Relaxed structures from a DFT study of gaseous Si(SiH3)F; name: fluoro(silyl)silicon

They can include metastable forms and fragments. An ion may have rearranged or come apart. Learned potentials proposed many of the starting structures.

The neutral form of Si(SiH3)F (1 F, 3 H and 2 Si atoms, singlet), relaxed in ωB97X-D3(BJ):
6
pbc="F F F"
Si -1.118 -1.489 -0.164
Si 0.065 0.572 0.262
H 1.376 0.272 0.901
H 0.323 1.261 -1.033
H -0.686 1.503 1.147
F 0.04 -2.119 -1.114

The cation of Si(SiH3)F (1 F, 3 H and 2 Si atoms, charge +1, doublet), relaxed in ωB97X-D3(BJ):
6
pbc="F F F"
Si -1.224 -1.222 0.103
Si 0.323 0.726 0.195
H 1.488 0.05 0.798
H 0.403 1.013 -1.25
H -0.391 1.699 1.034
F -0.599 -2.265 -0.88

The anion of Si(SiH3)F (1 F, 3 H and 2 Si atoms, charge -1, doublet), relaxed in ωB97X-D3(BJ):
6
pbc="F F F"
Si -1.143 -1.503 -0.135
Si 0.07 0.511 0.228
H 1.416 0.43 0.911
H 0.39 1.382 -0.965
H -0.713 1.435 1.127
F -0.019 -2.255 -1.166
